Relaxed structures from a DFT study of W on Mo's site at the 1/2⟨111⟩ screw dislocation in Mo (Im-3m)

They can include metastable forms and reference structures, such as a clean host or a free molecule. Learned potentials proposed many of the starting structures, and made any amorphous part.

The defect in the dipole's cell (Mo692W), relaxed in PBEsol with the first 510 atoms held:
693
Lattice="26.8772 -24.396 1.3538 26.8772 24.396 -1.3538 0 0 8.1315" pbc="T T T"
Mo 37.763 12.198 -0.619
Mo 18.612 9.994 -0.378
Mo 33.944 9.976 -0.445
Mo 33.944 14.419 -0.445
Mo 18.619 5.584 -0.28
Mo 22.465 7.778 -0.258
Mo 30.125 7.75 -0.296
Mo 26.304 9.98 -0.275
Mo 30.128 12.197 -0.337
Mo 26.304 14.414 -0.275
Mo 30.125 16.645 -0.294
Mo 30.104 3.303 -0.164
Mo 26.291 5.543 -0.197
Mo 30.104 21.093 -0.162
Mo 18.591 1.157 -0.052
Mo 9.552 3.385 -0.087
Mo 22.445 3.35 -0.132
Mo 26.25 1.105 -0.048
Mo 9.573 7.785 0.066
Mo 18.54 -3.298 0.217
Mo 14.756 -1.093 0.219
Mo 40.31 7.77 0.152
Mo 13.46 5.582 0.335
Mo 13.452 9.99 0.295
Mo 36.489 9.981 0.348
Mo 36.489 14.414 0.348
Mo 4.481 -1.073 0.375
Mo 36.49 5.544 0.408
Mo 14.707 -5.544 0.492
Mo 8.275 1.167 0.533
Mo 17.328 7.789 0.514
Mo 32.672 7.75 0.537
Mo 32.672 12.197 0.495
Mo 32.671 16.646 0.538
Mo 4.43 3.369 0.609
Mo 21.183 9.991 0.593
Mo 28.854 9.975 0.601
Mo 25.027 12.197 0.622
Mo 28.854 14.42 0.602
Mo 10.887 -7.77 0.749
Mo 13.476 1.164 0.683
Mo 32.656 3.297 0.683
Mo 17.332 3.379 0.684
Mo 28.844 5.531 0.683
Mo 21.181 5.573 0.682
Mo 25.023 7.767 0.661
Mo 28.843 18.864 0.685
Mo 10.882 -3.336 0.824
Mo 28.804 1.088 0.845
Mo 24.998 3.333 0.777
Mo 8.274 5.585 0.841
Mo 24.946 -1.106 0.948
Mo 21.143 1.14 0.86
Mo 42.856 7.758 0.922
Mo 7.066 -5.528 0.996
Mo 28.752 -3.35 1.032
Mo 32.605 -1.158 0.952
Mo 17.288 -1.068 1.019
Mo 24.905 -18.852 1.096
Mo 24.905 -5.544 1.097
Mo 21.092 -3.304 1.065
Mo 12.16 3.405 1.129
Mo 12.16 7.783 1.13
Mo 39.037 9.986 1.128
Mo 32.578 -18.811 1.182
Mo 21.071 -16.646 1.194
Mo 28.732 -16.617 1.158
Mo 24.893 -14.415 1.175
Mo 21.069 -12.198 1.237
Mo 28.731 -12.198 1.2
Mo 24.893 -9.98 1.175
Mo 21.071 -7.75 1.196
Mo 28.732 -7.779 1.159
Mo 32.578 -5.584 1.18
Mo 7.031 -1.067 1.238
Mo 17.253 -14.42 1.345
Mo 32.585 -14.402 1.279
Mo 17.252 -9.977 1.346
Mo 32.585 -9.994 1.279
Mo 17.254 -5.528 1.26
Mo 35.217 7.758 1.334
Mo 16.033 9.992 1.327
Mo 35.216 12.198 1.302
Mo 35.217 16.638 1.335
Mo 36.455 -12.198 1.45
Mo 13.438 -3.337 1.432
Mo 3.176 1.141 1.397
Mo 16.046 5.584 1.418
Mo 31.4 9.973 1.448
Mo 31.4 14.422 1.449
Mo 13.434 -12.198 1.52
Mo 13.433 -7.771 1.506
Mo 35.207 3.307 1.482
Mo 31.394 5.524 1.536
Mo 19.9 7.787 1.502
Mo 23.747 9.985 1.53
Mo 27.58 12.197 1.513
Mo 31.394 18.871 1.538
Mo 10.846 1.166 1.581
Mo 6.988 3.379 1.576
Mo 19.891 3.368 1.649
Mo 23.737 5.558 1.61
Mo 27.576 7.757 1.552
Mo 27.576 16.637 1.553
Mo 31.358 1.073 1.729
Mo 16.045 1.166 1.726
Mo 27.551 3.316 1.671
Mo 27.5 -23.273 1.845
Mo 9.613 -5.544 1.763
Mo 27.5 -1.123 1.845
Mo 23.697 1.122 1.766
Mo 23.645 -3.317 1.94
Mo 19.838 -1.074 1.882
Mo 10.861 5.582 1.923
Mo 41.585 9.981 1.909
Mo 27.46 -18.837 2
Mo 27.46 -5.559 2.001
Mo 31.305 -3.369 1.962
Mo 5.78 -3.297 2.04
Mo 9.564 -1.092 2.039
Mo 23.621 -16.638 2.058
Mo 31.297 -16.608 2.109
Mo 27.449 -14.409 2.081
Mo 23.616 -12.198 2.098
Mo 27.449 -9.986 2.081
Mo 23.62 -7.758 2.059
Mo 31.297 -7.788 2.109
Mo 19.802 -5.525 2.075
Mo 15.989 -3.308 2.129
Mo 37.763 7.77 2.105
Mo 37.763 12.198 2.091
Mo 19.796 -14.423 2.162
Mo 31.3 -12.198 2.155
Mo 19.796 -9.974 2.163
Mo 1.927 -1.089 2.201
Mo 14.747 7.785 2.193
Mo 35.164 -14.403 2.285
Mo 15.981 -12.198 2.309
Mo 35.163 -9.993 2.284
Mo 15.98 -7.759 2.277
Mo 5.729 1.157 2.31
Mo 14.768 3.384 2.347
Mo 18.612 9.994 2.332
Mo 33.944 9.976 2.265
Mo 33.944 14.419 2.266
Mo 33.943 5.527 2.351
Mo 18.619 5.584 2.431
Mo 30.125 7.75 2.415
Mo 26.304 9.98 2.436
Mo 30.128 12.197 2.373
Mo 26.304 14.414 2.436
Mo 30.125 16.645 2.417
Mo 12.16 -9.986 2.483
Mo 12.16 -5.555 2.483
Mo 12.159 -1.109 2.486
Mo 30.104 3.303 2.546
Mo 26.291 5.543 2.514
Mo 22.465 7.778 2.452
Mo 30.104 21.093 2.549
Mo 33.908 1.067 2.592
Mo 9.552 3.385 2.624
Mo 22.445 3.35 2.579
Mo 26.25 1.105 2.663
Mo 18.591 1.157 2.659
Mo 26.199 -21.062 2.832
Mo 8.331 -3.307 2.838
Mo 26.198 -3.333 2.834
Mo 22.392 -1.089 2.766
Mo 30.053 -1.141 2.751
Mo 9.573 7.785 2.777
Mo 30.016 -18.822 2.929
Mo 26.174 -16.628 2.949
Mo 26.174 -7.768 2.95
Mo 30.016 -5.574 2.929
Mo 22.352 -5.531 2.928
Mo 18.54 -3.298 2.928
Mo 14.756 -1.093 2.93
Mo 40.31 7.77 2.862
Mo 22.342 -14.42 3.009
Mo 30.013 -14.404 3.018
Mo 26.17 -12.198 2.989
Mo 22.342 -9.975 3.01
Mo 30.013 -9.992 3.018
Mo 13.46 5.582 3.046
Mo 13.452 9.99 3.005
Mo 18.525 -16.647 3.072
Mo 33.869 -16.606 3.099
Mo 18.525 -12.198 3.116
Mo 33.875 -12.198 3.144
Mo 18.525 -7.75 3.074
Mo 33.869 -7.79 3.097
Mo 4.481 -1.073 3.086
Mo 36.49 5.544 3.118
Mo 36.489 9.981 3.058
Mo 36.489 14.414 3.059
Mo 14.707 -5.544 3.203
Mo 8.275 1.167 3.243
Mo 17.328 7.789 3.224
Mo 32.672 7.75 3.247
Mo 32.672 12.197 3.205
Mo 32.671 16.646 3.249
Mo 37.745 -14.406 3.317
Mo 14.708 -9.982 3.263
Mo 4.43 3.369 3.32
Mo 21.183 9.991 3.303
Mo 28.854 9.975 3.312
Mo 25.027 12.197 3.332
Mo 28.854 14.42 3.313
Mo 13.476 1.164 3.394
Mo 32.656 3.297 3.394
Mo 17.332 3.379 3.394
Mo 28.844 5.531 3.393
Mo 21.181 5.573 3.393
Mo 25.023 7.767 3.371
Mo 28.844 18.864 3.396
Mo 10.887 -7.77 3.459
Mo 10.882 -3.336 3.535
Mo 24.998 3.333 3.488
Mo 21.143 1.14 3.571
Mo 28.804 1.088 3.556
Mo 8.274 5.585 3.552
Mo 42.856 7.758 3.633
Mo 28.753 -21.045 3.743
Mo 7.066 -5.528 3.707
Mo 28.752 -3.35 3.743
Mo 32.605 -1.158 3.663
Mo 17.288 -1.068 3.73
Mo 24.946 -1.106 3.658
Mo 24.905 -18.852 3.806
Mo 24.905 -5.544 3.808
Mo 21.092 -3.304 3.775
Mo 12.16 3.405 3.839
Mo 12.16 7.783 3.84
Mo 39.037 9.986 3.839
Mo 32.578 -18.811 3.893
Mo 21.071 -16.646 3.905
Mo 28.732 -16.617 3.869
Mo 24.893 -14.415 3.885
Mo 21.069 -12.198 3.948
Mo 28.731 -12.198 3.911
Mo 24.893 -9.98 3.886
Mo 21.071 -7.75 3.906
Mo 28.732 -7.779 3.869
Mo 32.578 -5.584 3.891
Mo 7.031 -1.067 3.949
Mo 32.585 -14.402 3.989
Mo 32.585 -9.994 3.989
Mo 17.254 -5.528 3.97
Mo 35.217 7.758 4.045
Mo 16.033 9.992 4.037
Mo 35.216 12.198 4.013
Mo 35.217 16.638 4.045
Mo 17.253 -14.42 4.055
Mo 17.253 -9.977 4.056
Mo 13.438 -3.337 4.143
Mo 3.176 1.141 4.108
Mo 16.046 5.584 4.129
Mo 13.434 -12.198 4.23
Mo 36.455 -12.198 4.161
Mo 13.433 -7.771 4.217
Mo 35.207 3.307 4.193
Mo 31.394 5.524 4.246
Mo 19.9 7.787 4.213
Mo 23.747 9.985 4.24
Mo 31.4 9.973 4.158
Mo 27.58 12.197 4.223
Mo 31.4 14.422 4.159
Mo 31.394 18.871 4.248
Mo 10.846 1.166 4.292
Mo 6.988 3.379 4.286
Mo 23.737 5.558 4.321
Mo 27.576 7.757 4.262
Mo 27.576 16.637 4.264
Mo 31.358 1.073 4.439
Mo 16.045 1.166 4.437
Mo 27.551 3.316 4.381
Mo 19.891 3.368 4.359
Mo 9.613 -5.544 4.473
Mo 23.697 1.122 4.476
Mo 27.5 -23.273 4.556
Mo 19.838 -1.074 4.593
Mo 27.5 -1.123 4.556
Mo 10.861 5.582 4.634
Mo 41.585 9.981 4.619
Mo 27.46 -18.837 4.71
Mo 27.46 -5.559 4.711
Mo 31.305 -3.369 4.673
Mo 23.645 -3.317 4.651
Mo 9.564 -1.092 4.749
Mo 23.621 -16.638 4.768
Mo 31.297 -16.608 4.82
Mo 27.449 -14.409 4.792
Mo 23.616 -12.198 4.809
Mo 27.449 -9.986 4.792
Mo 23.62 -7.758 4.77
Mo 31.297 -7.788 4.819
Mo 19.802 -5.525 4.785
Mo 5.78 -3.298 4.751
Mo 15.989 -3.308 4.839
Mo 37.763 7.77 4.815
Mo 37.763 12.198 4.802
Mo 19.796 -14.423 4.873
Mo 31.3 -12.198 4.865
Mo 19.796 -9.974 4.874
Mo 1.927 -1.089 4.911
Mo 14.747 7.785 4.903
Mo 35.164 -14.403 4.996
Mo 15.981 -12.198 5.019
Mo 35.163 -9.993 4.995
Mo 15.98 -7.759 4.987
Mo 5.729 1.157 5.021
Mo 18.612 9.994 5.043
Mo 33.944 9.976 4.976
Mo 33.944 14.419 4.976
Mo 14.768 3.384 5.058
Mo 33.943 5.527 5.062
Mo 18.619 5.584 5.141
Mo 30.125 7.75 5.125
Mo 26.304 9.98 5.146
Mo 30.128 12.197 5.084
Mo 26.304 14.414 5.146
Mo 30.125 16.645 5.127
Mo 12.16 -9.986 5.193
Mo 12.16 -5.555 5.193
Mo 12.159 -1.109 5.196
Mo 26.291 5.543 5.224
Mo 22.465 7.778 5.163
Mo 33.908 1.067 5.302
Mo 30.104 3.303 5.257
Mo 9.552 3.385 5.334
Mo 22.445 3.35 5.289
Mo 30.104 21.093 5.259
Mo 26.25 1.105 5.373
Mo 18.591 1.157 5.369
Mo 26.199 -21.062 5.543
Mo 8.331 -3.307 5.549
Mo 26.198 -3.333 5.544
Mo 22.392 -1.089 5.476
Mo 30.053 -1.141 5.462
Mo 9.573 7.785 5.487
Mo 30.016 -18.822 5.64
Mo 30.016 -5.574 5.639
Mo 22.352 -5.531 5.639
Mo 18.54 -3.298 5.638
Mo 14.756 -1.093 5.64
Mo 40.31 7.77 5.573
Mo 26.174 -16.628 5.66
Mo 22.342 -14.42 5.719
Mo 30.013 -14.404 5.729
Mo 26.17 -12.198 5.7
Mo 22.342 -9.975 5.72
Mo 30.013 -9.992 5.729
Mo 26.174 -7.768 5.661
Mo 13.452 9.99 5.716
Mo 18.525 -16.647 5.783
Mo 33.869 -16.606 5.809
Mo 18.525 -12.198 5.827
Mo 18.525 -7.75 5.785
Mo 33.869 -7.79 5.808
Mo 4.481 -1.073 5.796
Mo 36.49 5.544 5.829
Mo 13.46 5.582 5.756
Mo 36.489 9.981 5.769
Mo 36.489 14.414 5.769
Mo 33.875 -12.198 5.854
Mo 14.707 -5.544 5.913
Mo 17.328 7.789 5.935
Mo 32.672 12.197 5.916
Mo 37.745 -14.406 6.027
Mo 14.708 -9.982 5.973
Mo 8.275 1.167 5.954
Mo 4.43 3.369 6.03
Mo 32.672 7.75 5.958
Mo 21.183 9.991 6.014
Mo 28.854 9.975 6.022
Mo 25.027 12.197 6.043
Mo 28.854 14.42 6.024
Mo 32.671 16.646 5.96
Mo 13.476 1.164 6.105
Mo 32.656 3.297 6.104
Mo 17.332 3.379 6.105
Mo 28.844 5.531 6.104
Mo 21.181 5.573 6.103
Mo 25.023 7.767 6.082
Mo 28.844 18.864 6.107
Mo 10.887 -7.77 6.17
Mo 10.882 -3.336 6.245
Mo 24.998 3.333 6.198
Mo 21.143 1.14 6.281
Mo 28.804 1.088 6.266
Mo 8.274 5.585 6.262
Mo 42.856 7.758 6.343
Mo 7.066 -5.528 6.417
Mo 32.605 -1.158 6.374
Mo 17.288 -1.068 6.44
Mo 24.946 -1.106 6.369
Mo 28.753 -21.045 6.454
Mo 24.905 -18.852 6.517
Mo 24.905 -5.544 6.518
Mo 28.752 -3.35 6.453
Mo 21.092 -3.304 6.486
Mo 39.037 9.986 6.549
Mo 32.578 -18.811 6.603
Mo 21.071 -16.646 6.615
Mo 28.732 -16.617 6.579
Mo 24.893 -14.415 6.596
Mo 28.731 -12.198 6.621
Mo 24.893 -9.98 6.596
Mo 21.071 -7.75 6.617
Mo 28.732 -7.779 6.58
Mo 32.578 -5.584 6.601
Mo 12.16 3.405 6.55
Mo 12.16 7.783 6.551
Mo 32.585 -14.402 6.7
Mo 21.069 -12.198 6.658
Mo 32.585 -9.994 6.7
Mo 17.254 -5.528 6.681
Mo 7.031 -1.067 6.659
Mo 16.033 9.992 6.748
Mo 35.216 12.198 6.724
Mo 17.253 -14.42 6.766
Mo 17.253 -9.977 6.767
Mo 3.176 1.141 6.819
Mo 16.046 5.584 6.839
Mo 35.217 7.758 6.756
Mo 35.217 16.638 6.756
Mo 13.434 -12.198 6.941
Mo 36.455 -12.198 6.871
Mo 13.433 -7.771 6.927
Mo 13.438 -3.337 6.854
Mo 35.207 3.307 6.903
Mo 19.9 7.787 6.924
Mo 31.4 9.973 6.869
Mo 27.58 12.197 6.934
Mo 31.4 14.422 6.87
Mo 10.846 1.166 7.003
Mo 6.988 3.379 6.997
Mo 31.394 5.524 6.957
Mo 23.737 5.558 7.032
Mo 27.576 7.757 6.973
Mo 23.747 9.985 6.951
Mo 27.576 16.637 6.974
Mo 31.394 18.871 6.959
Mo 31.358 1.073 7.149
Mo 16.045 1.166 7.148
Mo 27.551 3.316 7.092
Mo 19.891 3.368 7.07
Mo 9.613 -5.544 7.184
Mo 23.697 1.122 7.187
Mo 27.5 -23.273 7.266
Mo 19.838 -1.074 7.304
Mo 27.5 -1.123 7.266
Mo 10.861 5.582 7.345
Mo 41.585 9.981 7.329
Mo 27.46 -18.837 7.421
Mo 27.46 -5.559 7.421
Mo 31.305 -3.369 7.383
Mo 23.645 -3.317 7.361
Mo 23.621 -16.638 7.479
Mo 31.297 -16.608 7.53
Mo 27.449 -14.409 7.502
Mo 23.616 -12.198 7.519
Mo 27.449 -9.986 7.502
Mo 23.62 -7.758 7.48
Mo 31.297 -7.788 7.529
Mo 19.802 -5.525 7.496
Mo 5.78 -3.297 7.462
Mo 15.989 -3.308 7.55
Mo 9.564 -1.092 7.46
Mo 37.763 7.77 7.526
Mo 19.796 -14.423 7.583
Mo 31.3 -12.198 7.575
Mo 19.796 -9.974 7.584
Mo 1.927 -1.089 7.622
Mo 14.747 7.785 7.614
Mo 35.164 -14.403 7.705
Mo 15.981 -12.198 7.729
Mo 35.163 -9.993 7.705
Mo 15.98 -7.759 7.698
Mo 5.729 1.157 7.732
Mo 14.768 3.384 7.769
Mo 33.943 5.527 7.772
Mo 12.16 -9.986 7.904
Mo 12.16 -5.555 7.904
Mo 12.159 -1.109 7.907
Mo 33.908 1.067 8.012
Mo 22.392 -1.089 8.187
Mo 30.053 -1.141 8.172
Mo 26.199 -21.062 8.253
Mo 30.016 -5.574 8.349
Mo 22.352 -5.531 8.349
Mo 8.33 -3.307 8.26
Mo 26.198 -3.333 8.254
Mo 30.016 -18.822 8.35
Mo 26.174 -16.628 8.37
Mo 22.342 -14.42 8.429
Mo 30.013 -14.404 8.439
Mo 26.17 -12.198 8.41
Mo 22.342 -9.975 8.43
Mo 30.013 -9.992 8.439
Mo 26.174 -7.768 8.371
Mo 18.525 -16.647 8.493
Mo 33.869 -16.606 8.519
Mo 18.525 -12.198 8.537
Mo 18.525 -7.75 8.495
Mo 33.869 -7.79 8.518
Mo 33.875 -12.198 8.564
Mo 37.745 -14.406 8.737
Mo 14.708 -9.982 8.684
Mo 28.753 -21.045 9.164
Mo 27.551 21.079 -1.038
Mo 14.741 12.197 -0.549
Mo 18.611 14.401 -0.378
Mo 22.466 12.197 -0.3
Mo 22.464 16.616 -0.258
Mo 26.291 18.851 -0.195
Mo 44.13 5.527 -0.096
Mo 26.251 23.29 -0.046
Mo 40.315 3.335 0.076
Mo 33.864 -3.379 0.218
Mo 37.721 -1.165 0.222
Mo 46.768 -3.368 0.291
Mo 42.922 -1.166 0.368
Mo 50.575 -1.123 0.409
Mo 46.716 1.073 0.525
Mo 17.321 12.197 0.467
Mo 37.745 -9.991 0.606
Mo 37.737 -5.582 0.567
Mo 21.183 14.404 0.593
Mo 36.441 1.092 0.682
Mo 46.68 5.524 0.719
Mo 25.023 16.627 0.662
Mo 21.18 18.821 0.682
Mo 41.623 -7.788 0.835
Mo 42.866 3.307 0.773
Mo 24.998 21.062 0.779
Mo 41.645 -3.385 0.988
Mo 45.495 -5.585 1.072
Mo 39.037 1.108 1.126
Mo 39.036 5.555 1.128
Mo 49.322 -3.351 1.222
Mo 36.429 -3.385 1.266
Mo 45.468 -1.158 1.3
Mo 16.033 14.402 1.327
Mo 36.45 -7.785 1.419
Mo 49.27 1.088 1.41
Mo 19.897 12.197 1.456
Mo 23.747 14.409 1.53
Mo 19.899 16.608 1.502
Mo 40.328 -9.991 1.649
Mo 41.633 1.091 1.572
Mo 45.417 3.297 1.57
Mo 23.737 18.836 1.611
Mo 40.336 -5.582 1.689
Mo 27.551 21.078 1.673
Mo 41.583 5.543 1.848
Mo 23.646 -21.079 1.938
Mo 44.204 -7.791 1.867
Mo 35.152 -1.167 1.886
Mo 44.209 -3.38 2.037
Mo 40.35 -1.167 2.03
Mo 35.15 -5.585 2.194
Mo 48.021 -1.142 2.213
Mo 37.759 3.336 2.179
Mo 14.741 12.197 2.161
Mo 51.824 1.106 2.303
Mo 18.611 14.401 2.332
Mo 44.166 1.068 2.372
Mo 47.97 3.303 2.419
Mo 22.466 12.197 2.411
Mo 39.037 -12.199 2.482
Mo 39.037 -7.784 2.482
Mo 39.037 -3.406 2.484
Mo 22.464 16.616 2.453
Mo 26.292 18.851 2.516
Mo 44.13 5.527 2.614
Mo 26.251 23.29 2.665
Mo 42.922 -5.587 2.772
Mo 40.315 3.336 2.787
Mo 22.353 -18.865 2.926
Mo 33.864 -3.379 2.928
Mo 37.721 -1.166 2.933
Mo 46.768 -3.369 3.002
Mo 42.921 -1.166 3.079
Mo 50.574 -1.123 3.119
Mo 46.716 1.073 3.235
Mo 17.321 12.197 3.178
Mo 37.744 -9.991 3.316
Mo 37.737 -5.582 3.277
Mo 21.184 14.403 3.304
Mo 36.441 1.092 3.392
Mo 46.68 5.525 3.429
Mo 25.023 16.627 3.372
Mo 21.18 18.821 3.392
Mo 41.624 -7.786 3.546
Mo 42.866 3.307 3.483
Mo 24.998 21.062 3.489
Mo 41.644 -3.385 3.697
Mo 45.496 -5.586 3.782
Mo 39.037 1.108 3.837
Mo 39.036 5.555 3.839
Mo 49.321 -3.351 3.933
Mo 36.429 -3.385 3.976
Mo 45.469 -1.156 4.01
Mo 16.033 14.402 4.037
Mo 36.45 -7.785 4.129
Mo 49.27 1.088 4.12
Mo 19.897 12.198 4.167
Mo 23.747 14.409 4.24
Mo 19.9 16.606 4.212
Mo 41.633 1.091 4.283
Mo 45.417 3.297 4.28
Mo 23.737 18.836 4.322
Mo 40.328 -9.991 4.359
Mo 40.335 -5.583 4.399
Mo 27.551 21.078 4.383
Mo 23.646 -21.079 4.649
Mo 44.204 -7.791 4.577
Mo 35.152 -1.167 4.597
Mo 41.583 5.544 4.558
Mo 44.21 -3.378 4.744
Mo 40.351 -1.166 4.741
Mo 35.151 -5.585 4.904
Mo 48.021 -1.141 4.924
Mo 37.759 3.336 4.889
Mo 14.741 12.197 4.872
Mo 51.824 1.106 5.013
Mo 18.612 14.401 5.043
Mo 44.165 1.067 5.083
Mo 47.97 3.303 5.129
Mo 22.466 12.197 5.121
Mo 39.037 -12.199 5.193
Mo 39.037 -7.784 5.193
Mo 39.037 -3.406 5.194
Mo 22.465 16.616 5.163
Mo 26.291 18.851 5.226
Mo 44.13 5.527 5.325
Mo 26.251 23.29 5.375
Mo 42.923 -5.586 5.481
Mo 40.315 3.336 5.497
Mo 22.353 -18.865 5.636
Mo 33.864 -3.379 5.639
Mo 37.722 -1.165 5.643
Mo 46.767 -3.369 5.712
Mo 42.922 -1.167 5.789
Mo 50.574 -1.123 5.83
Mo 46.717 1.075 5.945
Mo 17.321 12.197 5.889
Mo 37.745 -9.991 6.027
Mo 37.737 -5.582 5.987
Mo 21.183 14.404 6.014
Mo 36.441 1.092 6.103
Mo 46.68 5.524 6.14
Mo 25.023 16.627 6.083
Mo 21.181 18.82 6.103
Mo 42.866 3.307 6.193
Mo 24.998 21.062 6.2
Mo 41.623 -7.786 6.256
Mo 41.644 -3.386 6.408
Mo 45.495 -5.587 6.493
Mo 39.037 1.108 6.547
Mo 39.036 5.555 6.549
Mo 49.321 -3.351 6.643
Mo 36.429 -3.385 6.687
Mo 45.471 -1.153 6.72
Mo 16.032 14.402 6.748
Mo 36.45 -7.785 6.84
Mo 49.27 1.089 6.83
Mo 19.897 12.197 6.877
Mo 19.9 16.607 6.923
Mo 41.633 1.092 6.993
Mo 45.417 3.297 6.991
Mo 23.747 14.409 6.951
Mo 23.737 18.836 7.032
Mo 40.328 -9.991 7.069
Mo 40.335 -5.583 7.11
Mo 44.204 -7.793 7.287
Mo 35.152 -1.167 7.307
Mo 41.583 5.544 7.269
Mo 23.646 -21.079 7.359
W 44.208 -3.379 7.456
Mo 40.349 -1.166 7.451
Mo 35.15 -5.585 7.615
Mo 48.022 -1.141 7.635
Mo 37.759 3.336 7.6
Mo 51.824 1.105 7.724
Mo 44.166 1.069 7.793
Mo 47.97 3.303 7.84
Mo 39.037 -12.199 7.903
Mo 39.036 -7.784 7.903
Mo 39.036 -3.405 7.905
Mo 42.92 -5.59 8.193
Mo 22.353 -18.865 8.347
